Relaxed surfaces of W3N (R-3c)

Miller indices refer to the conventional cell with roughly a = 5.0 Å, c = 14.3 Å. A slab's termination, or an adsorbate's site, needn't be the most stable one. Unless it was free, the lattice is the bulk crystal's, which may come from another functional.

A (0001) slab (12 N and 36 W atoms), relaxed in r2SCAN:
48
Lattice="5.0848 0 0 0 8.8072 0 0 0 28.8985" pbc="T T F"
N 0.019 -0.001 7.584
W 4.269 1.476 8.579
W 4.204 7.37 8.587
W 1.66 8.691 8.635
W 1.608 3.076 8.694
W 4.184 4.311 8.669
W 1.845 5.826 8.693
N 2.535 1.474 9.691
N 5.082 5.856 9.72
W 3.469 0.019 10.898
W 0.799 1.409 10.868
W 3.383 3.009 10.895
W 0.916 4.367 10.906
W 3.347 5.817 10.92
W 0.803 7.379 10.888
N 0.003 2.919 12.117
N 2.545 7.35 12.097
W 1.715 0.028 13.265
W 4.205 1.459 13.26
W 1.716 2.899 13.274
W 4.249 4.434 13.271
W 1.661 5.878 13.278
W 4.253 7.32 13.268
N 0 0 14.449
N 2.542 4.404 14.449
W 0.832 1.487 15.631
W 3.424 2.929 15.62
W 0.836 4.373 15.627
W 3.369 5.908 15.625
W 0.88 7.348 15.638
W 3.369 8.779 15.634
N 2.54 1.457 16.801
N 5.082 5.888 16.782
W 4.282 1.428 18.01
W 1.738 2.991 17.979
W 4.169 4.44 17.993
W 1.702 5.798 18.004
W 4.285 7.399 18.03
W 1.615 8.788 18
N 0.003 2.951 19.179
N 2.55 7.333 19.208
W 3.24 2.981 20.206
W 0.901 4.497 20.229
W 3.476 5.731 20.205
W 3.424 0.116 20.263
W 0.881 1.437 20.312
W 0.816 7.331 20.319
N 5.065 0.001 21.315

A (0001) slab (6 N and 18 W atoms), relaxed in r2SCAN with the first 8 atoms held:
24
Lattice="5.0848 0 0 -2.5424 4.4036 0 0 0 27.7186" pbc="T T F"
N 0 2.936 12.089
W 1.717 0.039 13.269
W 4.192 1.468 13.269
W 1.717 2.897 13.269
N 0 0 14.449
W 0.825 1.507 15.629
W -1.65 2.936 15.629
W 0.825 4.365 15.629
N 0 0 7.586
W -0.766 1.478 8.622
W 1.646 3.001 8.622
W -0.88 4.328 8.622
N 2.542 1.468 9.716
W 0.807 1.405 10.907
W -1.73 3.002 10.907
W 0.922 4.4 10.907
N 2.542 1.468 16.794
W 1.634 0.005 18.01
W 4.263 1.412 18.01
W 1.73 2.986 18.01
N 0 2.936 19.221
W 3.478 0.114 20.238
W 0.902 1.335 20.238
W 3.247 2.955 20.238

A (10-14) slab (8 N and 24 W atoms), relaxed in r2SCAN:
32
Lattice="5.0848 0 0 0 7.5331 0 0 0 24.8069" pbc="T T F"
W 0.7 1.892 7.761
W 4.385 5.658 7.761
N 2.507 1.066 8.15
N 2.578 4.832 8.15
W 3.362 2.934 8.377
W 1.722 6.701 8.377
W 4.203 0.314 9.115
W 0.881 4.08 9.115
W 1.69 1.461 10.191
W 3.394 5.228 10.191
N 5.047 0.652 11.044
W 4.175 2.566 10.97
N 0.037 4.418 11.044
W 0.91 6.333 10.97
W 1.74 3.682 11.898
W 3.345 7.449 11.898
W 0.803 1.087 12.909
W 4.282 4.854 12.909
N 2.505 0.351 13.763
W 3.452 2.203 13.837
N 2.58 4.118 13.763
W 1.633 5.97 13.837
W 0.852 3.308 14.616
W 4.233 7.075 14.616
W 1.661 0.689 15.692
W 3.424 4.456 15.692
W 4.265 1.835 16.43
W 0.82 5.602 16.43
N 0.035 3.704 16.657
N 5.05 7.47 16.657
W 1.843 2.878 17.046
W 3.242 6.644 17.046

A (11-23) slab (20 N and 60 W atoms), relaxed in r2SCAN:
80
Lattice="8.8072 0 0 -2.9357 10.7215 0 0 0 25.9315" pbc="T T F"
N 5.848 4.451 7.508
N -0.008 2.446 8.15
N -1.543 7.826 8.248
W 5.873 6.221 8.369
W 1.293 0.891 8.457
W 7.386 0.853 8.464
W 3.197 6.544 8.548
W 4.764 0.986 8.563
W 7.288 3.765 8.62
W -0.161 6.307 8.567
W 4.324 3.886 8.672
W 2.858 9.184 8.694
W 1.487 3.77 8.768
W -0.011 9.175 8.763
W 5.861 9.255 8.765
N 2.965 0.378 9.493
N 1.521 5.698 9.513
W 0.055 2.117 10.523
W 2.858 2.224 10.505
W 5.924 2.223 10.528
W -1.445 7.522 10.499
W 1.391 7.575 10.536
W 4.454 7.574 10.511
N 4.409 3.645 10.693
N 2.936 9.031 10.705
W -0.017 4.948 10.841
W 5.929 5.077 10.85
W -1.511 10.365 10.87
W 4.448 10.424 10.902
W 2.924 5.108 10.974
W 1.434 10.484 10.982
N 7.345 1.544 11.876
N 5.876 6.887 11.886
W 1.45 3.33 12.738
W -0.04 8.668 12.741
W 4.413 3.413 12.774
W 2.953 8.768 12.779
W 5.824 8.777 12.837
W 7.309 3.419 12.854
N 0 4.823 12.966
N -1.468 10.184 12.966
W 2.983 0.869 13.095
W 1.498 6.228 13.077
W 5.855 0.878 13.152
W 0.04 0.979 13.19
W 4.394 6.233 13.158
W -1.45 6.316 13.193
N 2.931 2.759 14.045
N 1.462 8.102 14.055
W 4.438 9.883 14.949
W 5.883 4.538 14.958
W 1.423 9.944 15.03
W 2.878 4.569 15.081
W 0.017 4.698 15.091
W -1.425 10.003 15.061
N 5.871 0.615 15.227
N 4.398 6.002 15.239
W 1.445 2.124 15.433
W 4.353 2.072 15.42
W 7.416 2.071 15.396
W 2.883 7.423 15.403
W 5.949 7.423 15.426
W -0.055 7.53 15.408
N 7.286 3.948 16.419
N 5.842 9.269 16.439
W 2.947 0.391 17.166
W 0.011 0.472 17.168
W 5.949 0.462 17.237
W -1.487 5.876 17.164
W 4.483 5.76 17.259
W 1.519 5.881 17.312
W 5.611 3.102 17.383
W 0.161 3.339 17.364
W 4.043 8.66 17.369
W -1.293 8.755 17.474
W 1.422 8.793 17.468
W 2.934 3.425 17.563
N 1.543 1.821 17.684
N 0.008 7.2 17.781
N 2.959 5.195 18.424

A (11-20) slab (20 N and 60 W atoms), relaxed in r2SCAN:
80
Lattice="7.5331 0 0 -1.3372 11.0354 0 0 0 27.4521" pbc="T T F"
N 3.201 5.4 7.466
N 6.761 5.636 7.466
W 2.64 3.781 8.329
W 4.982 5.517 8.269
W -0.208 7.253 8.331
W 5.654 0 8.423
W 0.516 1.713 8.368
W 1.92 9.319 8.369
W 0.139 4.606 8.994
W 2.292 6.431 8.992
W 2.972 0.809 9.091
W 5.297 2.669 9.096
W 4.67 8.369 9.095
W -0.533 10.222 9.088
N 3.427 2.732 9.897
N 7.19 2.758 9.88
N -0.995 8.304 9.897
N 2.776 8.275 9.882
W 6.769 0.864 10.732
W 3.868 4.631 10.712
W 6.091 6.408 10.713
W 3.197 10.166 10.735
W 1.56 2.733 10.826
W 0.87 8.302 10.835
W 1.213 5.526 11.517
W 4.197 1.893 11.638
W 6.456 3.641 11.603
W 3.51 7.401 11.61
W 5.765 9.136 11.643
W 0.547 11.026 11.601
N -0.663 5.513 12.434
N 3.091 5.54 12.438
N 3.764 0.019 12.479
N -1.333 10.998 12.483
W 0.422 1.846 13.265
W 2.664 3.679 13.251
W 4.982 5.527 13.334
W -0.232 7.364 13.282
W 2.002 9.181 13.292
W 4.313 11.024 13.356
W 5.315 2.77 14.097
W 4.646 8.268 14.118
W 3.01 0.913 14.187
W 0.093 4.614 14.16
W 2.327 6.43 14.17
W -0.569 10.115 14.201
N -0.331 2.74 14.973
N 3.428 2.797 14.969
N -0.996 8.254 15.014
N 2.758 8.281 15.018
W 6.768 0.866 15.814
W 3.863 4.658 15.809
W 6.118 6.394 15.842
W 3.172 10.153 15.849
W 1.549 2.769 15.851
W 0.882 8.268 15.935
W 1.872 0.026 16.626
W 1.225 5.493 16.618
W 4.196 1.895 16.72
W 6.431 3.628 16.717
W 3.537 7.386 16.739
W 5.76 9.164 16.741
N 0.005 0.027 17.555
N 3.775 0 17.572
N 3.09 5.49 17.555
N 6.852 5.519 17.57
W 5.669 0.09 18.357
W 0.46 1.95 18.361
W 2.628 3.572 18.364
W 4.959 5.425 18.357
W -0.197 7.363 18.46
W 1.956 9.188 18.459
W 5.312 2.759 19.029
W 2.916 1.045 19.084
W 0.175 4.475 19.083
W 2.303 6.541 19.122
W -0.545 10.013 19.123
W 4.647 8.277 19.183
N 2.868 8.158 19.986
N 6.428 8.394 19.986

A (10-11) slab (12 N and 36 W atoms), relaxed in r2SCAN with the first 18 atoms held:
48
Lattice="5.5581 0 0 -0.9062 9.0434 0 0 0 27.3547" pbc="T T F"
W 1.798 0.079 11.575
W 4.124 4.601 11.575
W 1.345 4.099 12.313
W 3.671 8.62 12.313
N 5.105 3.092 12.626
N 1.873 7.614 12.626
W 3.307 2.086 12.939
W 0.075 6.607 12.939
W 0.528 1.584 13.677
W 2.854 6.105 13.677
W 4.878 4.136 14.415
W 1.646 8.658 14.415
N 2.326 1.663 14.729
N 4.652 6.184 14.729
W 2.099 3.711 15.042
W 4.425 8.232 15.042
W 4.124 1.742 15.78
W 0.892 6.263 15.78
W 4.066 7.46 7.689
N -0.368 5.876 8.167
W 1.446 6.937 8.287
N 2.8 1.438 8.366
W 4.62 2.328 8.395
W 1.083 0.442 8.769
W 3.369 5.079 8.849
W 0.452 4.481 9.43
W 2.881 8.914 9.388
W 2.46 2.474 10.125
W -0.677 6.975 10.219
N 0.022 0.018 10.513
N 2.307 4.498 10.524
W 5.319 2.046 10.812
W 2.074 6.548 10.846
W 1.312 1.238 16.484
W 3.711 5.731 16.55
N 5.096 0.246 16.846
N 1.878 4.747 16.82
W 2.405 8.265 17.117
W 0.146 3.672 17.272
W 2.919 3.238 17.856
W -0.391 7.76 18.018
W 1.698 5.93 18.491
W 4.854 1.336 18.608
W 1.956 0.921 18.919
N 4.598 3.307 19.021
W 4.401 5.366 19.054
N 1.4 7.906 19.095
W 3.306 7.872 19.67

A (10-17) slab (12 N and 36 W atoms), relaxed in r2SCAN with the first 19 atoms held:
48
Lattice="5.0848 0 0 -2.5424 11.3071 0 0 0 26.0419" pbc="T T F"
W 0.825 8.182 11.046
N 0 0 11.183
W 1.717 3.125 11.32
W -1.65 9.481 11.642
W -0.825 4.53 11.965
N 2.542 7.654 12.102
W 0.825 10.779 12.239
W 1.65 5.828 12.561
W 0.825 0.877 12.884
N 2.542 4.002 13.021
W -0.825 7.126 13.158
W 3.435 2.175 13.48
W 1.717 8.531 13.803
N 2.542 0.349 13.94
W 0.825 3.474 14.077
W -0.893 9.83 14.399
W 3.367 4.879 14.722
N 0 8.003 14.859
W 1.717 11.128 14.996
W 0.766 0.401 7.688
W 3.447 1.613 8.144
N -0.019 11.016 8.317
W 1.846 8.036 8.609
W 0.84 2.78 8.651
W -0.835 9.191 8.988
N 0.023 7.311 9.203
W 3.197 4.123 9.33
W 1.669 10.501 9.4
W 0.803 5.532 9.861
W 1.676 0.601 10.16
N -0.054 3.683 10.271
W 3.392 6.809 10.336
W 4.151 1.833 10.698
W 0.937 6.174 15.326
W 1.694 1.21 15.705
N 0.01 4.334 15.766
W 3.384 7.43 15.878
W 4.243 2.46 16.145
W 0.877 8.848 16.62
N -0.028 0.705 16.825
W 1.739 3.835 16.794
W -1.709 10.15 17.071
W -0.882 5.208 17.438
W 0.701 11.283 17.449
N 2.581 8.362 17.757
W 1.72 6.498 18
N 2.54 4.71 18.338
W -0.67 7.642 18.314

A (11-26) slab (12 N and 36 W atoms), relaxed in r2SCAN:
48
Lattice="7.5331 0 0 -3.4323 8.1109 0 0 0 23.995" pbc="T T F"
W 1.379 2.105 7.488
N 0.653 6.653 7.467
N 4.365 6.686 7.576
W -1.308 7.396 7.622
W 0.022 4.662 7.687
W 4.795 0.349 8.133
W 2.586 5.934 8.067
W 3.501 3.278 8.184
W 5.198 5.315 9.002
W 6.341 2.725 9.088
W 4.011 8.087 9.108
N 0.669 1.902 9.372
N 4.465 1.892 9.406
W 2.565 0.998 9.656
W 1.383 3.852 9.671
W 0.263 6.541 9.719
W 5.248 0.567 10.837
W 2.902 6.057 10.751
W 4.004 3.287 10.907
N 4.784 5.206 11.078
N 1.03 5.242 11.21
W 0.233 1.735 11.415
W -0.895 4.373 11.428
W -1.989 7.112 11.377
W 2.9 1.258 12.567
W 1.773 3.895 12.58
W 0.563 6.629 12.618
N 0.976 0.388 12.785
N 4.755 0.424 12.917
W 5.535 2.344 13.088
W 4.291 5.064 13.158
W 3.205 7.684 13.244
W 0.623 1.778 14.324
W -0.56 4.633 14.339
W -1.69 7.2 14.276
N 1.336 3.729 14.623
N 5.073 3.738 14.589
W 3.198 2.905 14.907
W 2.096 5.654 14.887
W 4.341 0.315 14.993
W 6.038 2.353 15.811
W 4.744 5.281 15.862
W 3.521 7.807 15.928
W 1.984 0.968 16.308
W -0.118 6.345 16.373
N 1.741 7.056 16.419
W 0.627 3.525 16.507
N -2.08 7.088 16.528

A (20-25) slab (24 N and 72 W atoms), relaxed in r2SCAN:
96
Lattice="10.1697 0 0 -2.5424 11.9566 0 0 0 25.1691" pbc="T T F"
N 0.384 5.805 7.288
W 0.899 7.487 8.036
W 6.948 10.126 7.988
W 1.85 10.264 7.959
W 6.067 7.285 8.149
N 0.021 9.317 8.114
W 1.557 4.616 8.217
N 5.137 9.147 8.152
W 6.242 4.505 8.268
W 5.877 1.873 8.552
W 0.832 2.142 8.633
W 4.298 11.003 8.769
W -0.823 11.084 8.751
N 2.519 1.029 8.95
N 7.636 0.931 8.969
W 3.452 8.298 9.013
W -0.825 5.602 9.121
W -1.591 8.298 9.05
W 4.215 5.66 9.277
W 3.561 2.773 9.403
W 8.469 2.712 9.546
W 9.342 0.028 9.734
W 4.21 0.082 9.736
N 7.643 4.618 9.747
N 2.551 4.622 9.997
W 5.885 9.203 10.27
W 0.809 9.266 10.268
W 1.591 6.489 10.379
W 6.712 6.465 10.422
W 5.973 3.633 10.736
W 0.819 3.698 10.685
N 2.578 8.264 10.886
N 7.671 8.255 10.912
W 1.704 1.001 10.973
W 6.779 0.972 11.005
W -1.651 10.13 11.269
W 3.426 10.145 11.264
W -0.84 7.242 11.57
W 4.231 7.268 11.602
N 5.054 0.006 11.682
N 10.156 0.016 11.658
W 8.444 4.61 11.802
W 3.373 4.606 11.856
W 4.144 1.846 12.095
W 9.242 1.853 12.084
W 0.8 11.031 12.37
W 5.884 11.029 12.356
N -0.01 3.664 12.582
N 5.095 3.666 12.587
W 1.742 8.256 12.799
W 6.828 8.257 12.813
W 0.941 5.484 13.074
W 6.012 5.477 13.085
W 1.711 2.724 13.313
W 6.81 2.72 13.367
N 0.031 7.324 13.487
N 5.098 7.314 13.511
W 0.853 0.062 13.567
W 5.925 0.088 13.599
W -0.883 9.142 13.905
W 4.193 9.157 13.9
W 3.381 6.329 14.196
W 8.475 6.358 14.164
N -0.035 11.022 14.283
N 5.041 11.031 14.257
W 9.281 3.697 14.433
W 4.266 3.632 14.484
W 8.542 0.865 14.747
W 3.494 0.841 14.791
W 1.733 10.021 14.901
W 6.828 10.083 14.899
N 2.534 2.708 15.172
N 7.611 2.712 15.422
W 0.875 7.248 15.433
W 5.913 7.301 15.435
W 6.786 4.618 15.623
W 1.523 4.557 15.766
W 0.87 1.67 15.892
W 5.91 1.727 16.048
W 4.133 10.988 16.119
N 2.566 6.301 16.219
N 7.618 6.399 16.2
W -0.91 10.988 16.156
W 3.365 8.202 16.418
W -1.755 8.283 16.4
W 4.253 5.188 16.536
W -0.792 5.456 16.618
W 9.013 2.825 16.901
W 9.187 0.045 17.02
W 3.528 2.714 16.953
N 7.575 10.14 17.017
N 2.522 9.969 17.055
W 1.643 11.8 17.134
W 0.692 9.023 17.21
W 5.764 9.161 17.181
N 4.701 1.525 17.881
